Relaxed structures from a DFT study of randomly placed interstitial H atoms in Ta (Im-3m); 3.0 per 100 lattice sites

They can include metastable forms, forms that only their symmetry keeps from distorting, and reference structures, such as a clean host or a free molecule. Many lattices were held, and may come from another functional. Learned potentials proposed many of the starting structures, and made any amorphous part.

A periodic cell (6 H and 200 Ta atoms), relaxed in PBEsol with the lattice free:
206
Lattice="-3.2759 -6.557 -13.1117 3.2686 -13.1159 6.5586 -14.7487 -1.6476 4.9229" pbc="T T T"
Ta -3.277 -6.566 -13.105
Ta -4.916 -8.197 -11.471
Ta -6.548 -9.823 -9.841
Ta -3.278 -9.842 -9.829
Ta -6.553 -6.554 -9.832
Ta -3.283 -6.569 -9.82
Ta -1.66 -14.747 -8.195
Ta -4.913 -11.477 -8.192
Ta -1.642 -11.478 -8.183
Ta -8.191 -11.412 -8.231
Ta -14.75 -8.213 -8.183
Ta -11.471 -8.205 -8.189
Ta -8.189 -8.2 -8.197
Ta -4.919 -8.2 -8.193
Ta -1.642 -8.201 -8.185
Ta -4.918 -4.919 -8.196
H -8.197 -13.117 -7.379
Ta -3.285 -16.395 -6.555
Ta -9.832 -9.836 -6.552
Ta -6.559 -9.835 -6.556
Ta -13.107 -6.568 -6.551
Ta -9.844 -6.575 -6.56
Ta -6.554 -6.58 -6.562
Ta -3.264 -6.569 -6.559
Ta -6.542 -16.398 -6.542
Ta -13.118 -13.063 -6.513
Ta -9.893 -13.119 -6.512
Ta -6.494 -13.113 -6.517
Ta -3.28 -13.112 -6.548
Ta -16.391 -9.848 -6.541
Ta -13.114 -9.843 -6.545
Ta -3.281 -9.838 -6.549
Ta -8.189 -18.038 -4.914
Ta -4.919 -18.035 -4.913
Ta -1.65 -18.036 -4.912
Ta -14.764 -14.757 -4.889
Ta -11.477 -14.761 -4.883
Ta -8.196 -14.764 -4.892
Ta -4.909 -14.76 -4.904
Ta -1.646 -14.756 -4.915
Ta -14.76 -11.473 -4.897
Ta -11.483 -11.465 -4.89
Ta -8.196 -11.469 -4.897
Ta -4.908 -11.469 -4.905
Ta -1.642 -11.472 -4.917
Ta -14.746 -8.217 -4.899
Ta -11.477 -8.204 -4.916
Ta -8.198 -8.203 -4.913
Ta -4.92 -8.201 -4.915
Ta -1.638 -8.202 -4.916
Ta -8.259 -4.965 -4.914
Ta -4.852 -4.96 -4.916
Ta -1.636 -4.923 -4.917
H -6.556 -4.107 -4.914
Ta -9.823 -19.688 -3.276
Ta -6.557 -19.674 -3.269
Ta -13.113 -16.395 -3.28
Ta -9.818 -16.395 -3.276
Ta -6.562 -16.404 -3.271
Ta -3.284 -16.397 -3.277
Ta -0.013 -16.398 -3.257
Ta -13.119 -13.12 -3.263
Ta -9.837 -13.12 -3.27
Ta -6.554 -13.117 -3.274
Ta -3.276 -13.113 -3.277
Ta -0.014 -13.115 -3.27
Ta -13.112 -9.839 -3.266
Ta -9.832 -9.839 -3.274
Ta -6.558 -9.838 -3.271
Ta -3.284 -9.837 -3.279
Ta -0.017 -9.834 -3.286
Ta -16.384 -6.566 -3.269
Ta -13.11 -6.561 -3.269
Ta -9.848 -6.57 -3.268
Ta -6.556 -6.578 -3.266
Ta -3.268 -6.568 -3.273
Ta -3.273 -3.28 -3.278
Ta -6.555 -3.244 -3.212
Ta -14.822 -18.044 -1.668
Ta -11.411 -18.043 -1.669
Ta -8.196 -18.042 -1.637
Ta -4.923 -18.04 -1.636
Ta -14.753 -14.755 -1.624
Ta -11.473 -14.756 -1.627
Ta -8.195 -14.761 -1.631
Ta -1.645 -14.754 -1.646
Ta -4.927 -14.75 -1.649
Ta -14.75 -11.484 -1.626
Ta -11.468 -11.482 -1.636
Ta -8.192 -11.479 -1.641
Ta -4.917 -11.48 -1.64
Ta -1.644 -11.478 -1.636
Ta -14.747 -8.204 -1.629
Ta -11.475 -8.198 -1.632
Ta -8.193 -8.199 -1.638
Ta -4.919 -8.2 -1.638
Ta -1.646 -8.194 -1.639
Ta -14.749 -4.924 -1.631
Ta -11.475 -4.922 -1.637
Ta -8.194 -4.921 -1.635
Ta -4.917 -4.916 -1.635
Ta -1.647 -4.91 -1.638
Ta -1.636 -1.642 -1.637
H -13.116 -18.046 -0.822
Ta -3.287 -16.364 -0.059
Ta -13.117 -19.744 0.048
Ta -9.836 -16.404 0.009
Ta -6.567 -16.407 0.001
Ta -0.003 -16.398 0.007
Ta -13.113 -16.344 0.044
Ta -13.113 -13.117 0.006
Ta -9.827 -13.123 -0.011
Ta -6.56 -13.12 0.001
Ta -3.283 -13.114 -0.004
Ta -0.013 -13.127 0.011
Ta -13.108 -9.843 0
Ta -9.825 -9.836 -0.014
Ta -6.556 -9.834 -0.004
Ta -3.285 -9.842 -0.004
Ta -0.025 -9.836 0.012
Ta -13.112 -6.559 0.005
Ta -9.835 -6.556 0.002
Ta -6.557 -6.554 -0.009
Ta -3.279 -6.555 -0.004
Ta -0.019 -6.541 0
Ta -9.835 -3.285 0.001
Ta -6.559 -3.275 0
Ta -3.281 -3.277 0
Ta -0.004 -3.278 0.003
Ta -8.207 -18.05 1.646
Ta -8.204 -14.779 1.633
Ta -4.929 -14.755 1.631
Ta 1.63 -14.757 1.641
Ta -1.639 -14.74 1.644
Ta -11.433 -11.48 1.576
Ta -8.207 -11.482 1.619
Ta -4.916 -11.484 1.616
Ta -1.645 -11.474 1.641
Ta 1.629 -11.476 1.648
Ta -14.762 -8.19 1.635
Ta -11.477 -8.196 1.644
Ta -8.196 -8.18 1.628
Ta -4.91 -8.187 1.622
Ta -1.644 -8.201 1.638
Ta -14.749 -4.921 1.644
Ta -11.473 -4.918 1.642
Ta -8.2 -4.918 1.639
Ta -4.917 -4.913 1.638
Ta -1.641 -4.917 1.638
Ta -8.196 -1.649 1.645
Ta -4.916 -1.639 1.637
Ta -11.47 -18.044 1.665
Ta -11.473 -14.752 1.657
Ta -6.566 -13.183 3.245
Ta -6.549 -9.797 3.226
Ta -6.553 -6.55 3.246
Ta -13.119 -16.408 3.292
Ta -9.842 -16.405 3.286
Ta -6.57 -16.405 3.277
Ta -13.148 -13.174 3.296
Ta -9.823 -13.13 3.285
Ta -3.28 -13.119 3.28
Ta -0.003 -13.116 3.278
H -12.268 -11.48 3.287
Ta -3.27 -9.855 3.267
Ta -13.163 -9.789 3.277
Ta -9.822 -9.838 3.267
Ta -0.015 -9.833 3.279
Ta -13.131 -6.553 3.273
Ta -3.268 -6.557 3.26
Ta -0.006 -6.557 3.281
Ta -9.836 -6.549 3.262
Ta -13.109 -3.29 3.289
Ta -9.838 -3.288 3.288
Ta -6.563 -3.272 3.273
H -6.563 -11.485 4.114
Ta -11.48 -14.771 4.925
Ta -8.201 -14.773 4.919
Ta -4.93 -14.753 4.933
Ta -1.64 -14.748 4.93
Ta -1.641 -11.479 4.925
Ta 1.614 -11.484 4.914
Ta -4.912 -8.261 4.876
Ta -11.548 -8.198 4.881
Ta -8.133 -8.197 4.877
Ta -1.643 -8.197 4.92
Ta -11.476 -4.92 4.925
Ta -8.203 -4.918 4.92
Ta -11.442 -11.484 5
Ta -8.264 -11.485 4.968
Ta -4.852 -11.485 4.956
H -9.839 -8.201 5.721
Ta -9.842 -16.4 6.56
Ta -9.844 -13.138 6.591
Ta -6.563 -13.134 6.581
Ta -3.27 -13.122 6.574
Ta -0.005 -13.118 6.559
Ta -9.845 -9.888 6.619
Ta -13.127 -9.844 6.571
Ta -6.551 -9.838 6.58
Ta -13.12 -6.562 6.564
Ta -11.48 -14.771 8.204
Ta -8.203 -14.77 8.203
Ta -11.488 -11.496 8.224
Ta -8.19 -11.496 8.217
Ta -9.84 -13.14 9.833

A periodic cell (6 H and 200 Ta atoms), relaxed in PBEsol with the lattice free:
206
Lattice="-0.0084 -6.5435 -13.1108 -13.106 -6.5498 3.2724 -6.5709 13.1202 -6.576" pbc="T T T"
Ta -8.223 4.941 -18.043
Ta -16.41 0.023 -16.408
Ta -13.134 0.024 -16.405
Ta -9.869 0.027 -16.39
Ta -3.291 0.017 -16.387
Ta -13.133 3.295 -16.407
Ta -9.863 3.311 -16.403
Ta -6.577 3.303 -16.405
Ta -6.579 6.574 -16.41
Ta -6.534 0.022 -16.326
Ta -18.043 -1.616 -14.771
Ta -14.766 -1.616 -14.77
Ta -11.497 -1.616 -14.764
Ta -18.049 1.661 -14.777
Ta -14.769 1.659 -14.771
Ta -11.491 1.659 -14.764
Ta -8.215 1.661 -14.754
Ta -11.495 4.937 -14.768
Ta -8.209 4.936 -14.772
Ta -8.212 -1.563 -14.722
Ta -4.915 -1.626 -14.741
Ta -4.923 1.658 -14.745
Ta -6.556 -6.555 -13.098
Ta -9.842 -6.549 -13.11
Ta -3.287 -6.539 -13.111
Ta -16.399 -3.254 -13.128
Ta -13.122 -3.252 -13.123
Ta -9.854 -3.255 -13.102
Ta -6.558 -3.261 -13.097
Ta -3.296 -3.281 -13.117
Ta -16.406 0.021 -13.137
Ta -13.125 0.017 -13.131
Ta -9.85 0.029 -13.114
Ta -6.567 0.028 -13.104
Ta -3.305 0.01 -13.12
Ta -16.407 3.294 -13.14
Ta -13.131 3.297 -13.133
Ta -9.848 3.298 -13.131
Ta -6.565 3.292 -13.137
Ta -9.854 6.574 -13.138
Ta -6.564 6.58 -13.143
Ta -8.169 4.937 -11.561
Ta -14.751 -8.176 -11.487
Ta -11.47 -8.189 -11.494
Ta -8.204 -8.186 -11.47
Ta -4.929 -8.18 -11.468
Ta -14.757 -4.899 -11.49
Ta -11.472 -4.89 -11.494
Ta -8.2 -4.905 -11.475
Ta -4.928 -4.908 -11.471
Ta -1.655 -4.912 -11.472
Ta -1.686 -1.691 -11.478
Ta -18.039 -1.615 -11.502
Ta -14.762 -1.619 -11.492
Ta -11.488 -1.624 -11.481
Ta -8.204 -1.622 -11.477
Ta -4.926 -1.63 -11.472
Ta -11.497 1.645 -11.491
Ta -18.046 1.663 -11.501
Ta -14.767 1.657 -11.498
Ta -8.207 1.657 -11.476
Ta -4.929 1.654 -11.475
Ta -14.769 4.934 -11.499
Ta -11.509 4.937 -11.504
Ta -4.933 4.937 -11.492
Ta -8.213 8.215 -11.496
Ta -13.074 -6.542 -9.917
Ta -16.407 -3.245 -9.854
Ta -16.401 0.021 -9.858
Ta -13.132 0.011 -9.854
Ta -9.881 3.239 -9.851
Ta -16.402 3.293 -9.86
Ta -13.131 3.293 -9.859
H -9.009 4.937 -9.854
Ta -13.13 6.579 -9.86
Ta -9.886 6.632 -9.856
Ta -6.548 6.583 -9.859
Ta -6.574 9.845 -9.854
Ta -13.117 -9.827 -9.839
Ta -9.837 -9.826 -9.833
Ta -9.837 -6.542 -9.847
Ta -6.563 -6.544 -9.834
Ta -3.286 -6.546 -9.834
Ta -13.121 -3.258 -9.848
Ta -9.839 -3.259 -9.842
Ta -6.56 -3.264 -9.837
Ta -3.294 -3.281 -9.831
Ta -9.847 0.011 -9.848
Ta -6.569 0.014 -9.842
Ta -3.302 0.011 -9.826
Ta -6.55 3.284 -9.848
Ta -3.293 3.3 -9.84
Ta -11.458 -8.198 -8.21
Ta -8.195 -8.187 -8.201
H -13.927 -6.542 -8.219
Ta -11.458 -4.904 -8.216
Ta -8.195 -4.902 -8.206
Ta -4.922 -4.907 -8.195
Ta -1.647 -4.908 -8.195
Ta -14.792 -4.843 -8.209
Ta -14.764 -1.618 -8.214
Ta -11.482 -1.631 -8.212
Ta -8.203 -1.626 -8.208
Ta -4.926 -1.627 -8.202
Ta -1.647 -1.634 -8.19
Ta -11.495 1.644 -8.215
Ta -8.203 1.647 -8.214
Ta -4.928 1.647 -8.205
Ta -18.038 1.663 -8.222
Ta -14.765 1.655 -8.222
Ta -18.042 4.932 -8.217
Ta -14.767 4.934 -8.223
Ta -11.507 4.94 -8.214
Ta -4.917 4.922 -8.219
Ta -11.497 8.221 -8.216
Ta -8.21 8.213 -8.221
Ta -8.165 4.934 -8.149
Ta -13.116 -9.826 -6.566
Ta -9.828 -6.557 -6.577
Ta -6.564 -6.544 -6.56
Ta -13.121 -3.275 -6.585
Ta -9.832 -3.277 -6.584
Ta -6.56 -3.261 -6.564
Ta -3.281 -3.266 -6.56
Ta -0.009 -3.274 -6.556
Ta -16.393 0.023 -6.583
Ta -13.13 0.015 -6.592
Ta -9.833 0.01 -6.591
Ta -6.565 0.009 -6.572
Ta -3.282 0.007 -6.565
Ta -16.403 3.294 -6.579
Ta -13.136 3.309 -6.591
Ta -9.852 3.292 -6.582
Ta -6.552 3.277 -6.553
Ta -3.281 3.284 -6.567
Ta -16.398 6.56 -6.563
Ta -13.131 6.573 -6.579
Ta -9.862 6.572 -6.58
Ta -6.518 6.576 -6.626
Ta -6.573 9.848 -6.572
Ta -9.858 9.858 -6.577
Ta -6.576 13.116 -6.573
Ta -13.08 -6.56 -6.514
Ta -11.457 -4.943 -4.984
Ta -11.478 -1.669 -4.975
Ta -18.027 1.666 -4.953
Ta -11.501 1.703 -4.98
Ta -11.463 -8.193 -4.913
Ta -14.756 -4.907 -4.922
Ta -8.192 -4.907 -4.923
Ta -4.931 -4.894 -4.925
Ta -14.773 -1.613 -4.936
Ta -8.18 -1.615 -4.931
Ta -4.92 -1.628 -4.922
Ta -1.647 -1.636 -4.922
Ta -8.2 1.638 -4.946
Ta -4.906 1.64 -4.934
Ta -1.642 1.64 -4.923
Ta -14.768 1.656 -4.933
Ta -18.043 4.927 -4.932
Ta -14.762 4.93 -4.933
Ta -11.499 4.936 -4.949
Ta -8.233 4.879 -4.939
Ta -4.891 4.923 -4.932
H -7.36 6.571 -4.923
Ta -14.763 8.205 -4.933
Ta -11.484 8.204 -4.933
Ta -4.913 8.212 -4.926
Ta -8.244 8.265 -4.931
H -11.479 0.017 -4.086
Ta -13.115 -6.567 -3.283
Ta -9.82 -6.566 -3.282
H -11.473 -4.1 -3.275
Ta -6.556 -3.262 -3.283
Ta -3.283 -3.271 -3.282
Ta -13.172 -3.236 -3.291
Ta -9.775 -3.233 -3.289
Ta -16.401 0.018 -3.291
Ta -6.548 0.009 -3.281
Ta -3.278 0.006 -3.286
Ta -16.397 3.295 -3.295
Ta -13.127 3.296 -3.3
Ta -9.914 3.276 -3.327
Ta -6.492 3.284 -3.325
Ta -3.271 3.281 -3.288
Ta -13.191 0.013 -3.249
Ta -9.767 0.008 -3.25
H -8.203 3.283 -2.484
Ta -11.472 -4.953 -1.578
Ta -8.194 -4.909 -1.646
Ta -14.771 -1.628 -1.636
Ta -11.477 -1.625 -1.625
Ta -8.168 -1.632 -1.628
Ta -4.913 -1.633 -1.645
Ta -1.645 -1.637 -1.641
Ta -8.182 1.594 -1.601
Ta -4.91 1.644 -1.647
Ta -1.639 1.637 -1.643
Ta -14.769 1.661 -1.644
Ta -11.483 1.659 -1.632
Ta -13.117 -6.563 0.006
Ta -13.108 -3.276 -0.003
Ta -9.835 -3.28 0.002
Ta -6.555 -3.28 0.001
Ta -13.108 0.012 -0.014
Ta -11.475 -4.921 1.64

A periodic cell (6 H and 200 Ta atoms), relaxed in PBEsol with the lattice free:
206
Lattice="0.0002 -6.5599 13.1115 0.0009 -13.1181 -6.5548 16.4038 -0.001 -0.0002" pbc="T T T"
Ta 6.563 -13.117 -6.552
Ta 11.483 -11.524 -4.978
Ta 1.651 -11.482 -4.917
Ta 4.921 -11.48 -4.914
Ta 8.196 -11.482 -4.913
Ta 14.782 -11.504 -4.926
Ta 13.136 -13.153 -3.287
Ta 0.016 -13.14 -3.29
Ta 3.286 -13.121 -3.275
Ta 6.564 -13.117 -3.276
Ta 9.837 -13.134 -3.273
H 11.476 -10.649 -3.277
Ta 0.022 -9.854 -3.288
Ta 13.224 -9.876 -3.281
Ta 3.287 -9.841 -3.277
Ta 6.552 -9.835 -3.276
Ta 9.763 -9.811 -3.276
H 12.288 -8.212 -3.277
Ta 14.785 -11.538 -1.695
Ta 1.649 -14.763 -1.636
Ta 4.925 -14.756 -1.637
Ta 8.203 -14.757 -1.638
Ta 11.483 -14.762 -1.631
Ta 14.769 -14.767 -1.64
Ta 1.659 -11.487 -1.638
Ta 4.921 -11.479 -1.637
Ta 8.193 -11.479 -1.641
Ta 11.481 -11.522 -1.574
Ta 1.659 -8.193 -1.645
Ta 4.921 -8.197 -1.636
Ta 8.177 -8.19 -1.631
Ta 11.422 -8.18 -1.574
Ta 14.82 -8.24 -1.641
H 13.949 -6.55 -1.633
Ta 1.649 -4.912 -1.641
Ta 4.918 -4.915 -1.64
Ta 8.191 -4.914 -1.645
Ta 11.462 -4.906 -1.64
Ta 14.81 -4.845 -1.645
Ta 3.283 -16.396 0.002
Ta 6.563 -16.397 0.001
Ta 9.844 -16.397 0.003
Ta 13.12 -13.152 0.017
Ta 0.014 -13.139 0.005
Ta 3.283 -13.121 0.001
Ta 6.565 -13.117 -0.002
Ta 9.839 -13.128 0.012
H 14.756 -10.679 0.006
Ta 0.064 -9.822 -0.005
Ta 3.288 -9.833 -0.001
Ta 6.558 -9.838 -0.001
Ta 9.827 -9.838 0.017
Ta 13.061 -9.805 0.009
Ta 0.016 -6.553 -0.004
Ta 3.291 -6.554 -0.001
Ta 6.558 -6.556 0
Ta 9.823 -6.548 0.021
Ta 0.014 -3.268 0.002
Ta 3.286 -3.275 -0.003
Ta 6.561 -3.273 -0.003
Ta 9.833 -3.286 0.01
Ta 13.125 -3.288 0.01
Ta 0.007 -0.003 -0.002
Ta 9.838 -0.011 -0.005
Ta 13.078 -6.557 0.069
Ta 1.647 -14.761 1.639
Ta 4.922 -14.759 1.639
Ta 8.201 -14.762 1.64
Ta 11.481 -14.767 1.644
Ta 14.766 -14.766 1.649
Ta 1.648 -11.487 1.643
Ta 4.932 -11.493 1.636
Ta 8.197 -11.48 1.64
Ta 11.479 -11.489 1.642
Ta 1.619 -8.186 1.585
Ta 4.941 -8.197 1.634
Ta 8.193 -8.199 1.644
Ta 14.761 -8.182 1.647
Ta 1.646 -4.914 1.64
Ta 4.934 -4.901 1.636
Ta 8.196 -4.917 1.645
Ta 14.763 -4.921 1.647
Ta 11.483 -1.651 1.639
Ta 14.768 -1.651 1.638
Ta 1.649 -1.643 1.637
Ta 4.925 -1.635 1.64
Ta 8.2 -1.636 1.644
Ta 14.763 -11.523 1.712
Ta 11.455 -8.195 1.662
Ta 11.468 -4.916 1.659
Ta 0.009 -16.396 3.283
Ta 3.284 -16.394 3.278
Ta 6.557 -16.398 3.278
Ta 9.836 -16.404 3.276
Ta 13.129 -16.405 3.28
Ta 0.011 -13.13 3.295
Ta 3.287 -13.122 3.278
Ta 6.561 -13.124 3.276
Ta 9.839 -13.124 3.274
Ta 13.119 -13.135 3.295
Ta 3.321 -9.907 3.277
Ta 6.559 -9.843 3.28
Ta 9.834 -9.843 3.279
Ta 13.123 -9.843 3.285
Ta 16.387 -9.846 3.281
H 2.485 -8.198 3.284
Ta 6.559 -6.554 3.283
Ta 9.832 -6.558 3.288
Ta 13.116 -6.556 3.284
Ta 3.322 -6.488 3.279
Ta 16.387 -6.55 3.277
Ta 0.004 -3.284 3.277
Ta 3.29 -3.275 3.281
Ta 6.565 -3.271 3.28
Ta 9.838 -3.276 3.285
Ta 13.125 -3.281 3.283
Ta 1.651 -18.035 4.917
Ta 4.921 -18.037 4.915
Ta 8.187 -18.033 4.921
Ta 11.484 -18.031 4.921
Ta 14.779 -18.032 4.924
Ta 1.646 -14.76 4.92
Ta 4.922 -14.761 4.915
Ta 8.197 -14.764 4.912
Ta 11.474 -14.766 4.917
Ta 14.765 -14.769 4.925
Ta 1.644 -11.484 4.917
Ta 4.93 -11.49 4.921
Ta 8.195 -11.481 4.913
Ta 11.478 -11.486 4.908
Ta 14.762 -11.49 4.919
Ta 4.937 -8.198 4.925
Ta 8.197 -8.198 4.919
Ta 11.481 -8.205 4.911
Ta 14.761 -8.198 4.916
Ta 1.641 -4.914 4.915
Ta 4.933 -4.904 4.922
Ta 8.201 -4.92 4.923
Ta 11.48 -4.919 4.924
Ta 14.761 -4.917 4.916
Ta 1.602 -8.197 4.975
Ta 9.834 -16.405 6.543
Ta 13.121 -16.403 6.549
Ta 9.827 -13.114 6.536
Ta 13.114 -13.122 6.544
Ta 9.834 -9.849 6.54
Ta 13.125 -9.846 6.538
Ta 13.12 -6.559 6.549
Ta 0.008 -16.398 6.558
Ta 3.287 -16.398 6.558
Ta 6.558 -16.4 6.557
Ta 0.009 -13.121 6.556
Ta 3.285 -13.118 6.555
Ta 6.557 -13.12 6.557
Ta 3.282 -9.835 6.557
Ta 6.561 -9.832 6.559
Ta 16.396 -9.84 6.565
Ta 3.281 -6.559 6.558
Ta 6.56 -6.561 6.557
Ta 9.841 -6.562 6.552
Ta 16.398 -6.553 6.564
Ta 0.007 -3.281 6.554
Ta 13.119 -3.283 6.557
Ta 11.44 -14.746 8.119
Ta 11.482 -8.241 8.126
Ta 1.652 -14.757 8.196
Ta 4.919 -14.758 8.195
Ta 8.183 -14.752 8.188
Ta 14.794 -14.754 8.178
Ta 1.648 -11.477 8.191
Ta 4.919 -11.473 8.193
Ta 8.192 -11.475 8.198
Ta 11.47 -11.47 8.178
Ta 14.775 -11.469 8.182
Ta 1.641 -8.193 8.192
Ta 4.919 -8.194 8.19
Ta 8.194 -8.2 8.196
Ta 14.766 -8.196 8.194
Ta 1.647 -4.917 8.194
Ta 4.917 -4.921 8.193
Ta 8.186 -4.914 8.19
Ta 11.483 -4.908 8.19
Ta 14.778 -4.91 8.192
Ta 0.028 -13.109 9.819
Ta 3.286 -13.112 9.832
Ta 6.551 -13.11 9.833
Ta 9.811 -13.106 9.829
Ta 13.126 -13.06 9.769
Ta 9.827 -9.857 9.833
Ta 0.017 -9.819 9.825
Ta 3.284 -9.833 9.831
Ta 6.556 -9.835 9.832
Ta 13.134 -9.848 9.829
H 11.483 -7.387 9.828
Ta 3.285 -6.556 9.831
Ta 6.555 -6.554 9.832
Ta 0.01 -6.549 9.834
Ta 9.777 -6.526 9.831
Ta 13.187 -6.524 9.831
Ta 1.653 -8.192 11.469
Ta 4.921 -8.194 11.471
Ta 8.193 -8.199 11.469
Ta 11.481 -8.247 11.532
Ta 14.776 -8.199 11.469
Ta 3.287 -6.558 13.11
Ta 13.127 -6.574 13.103
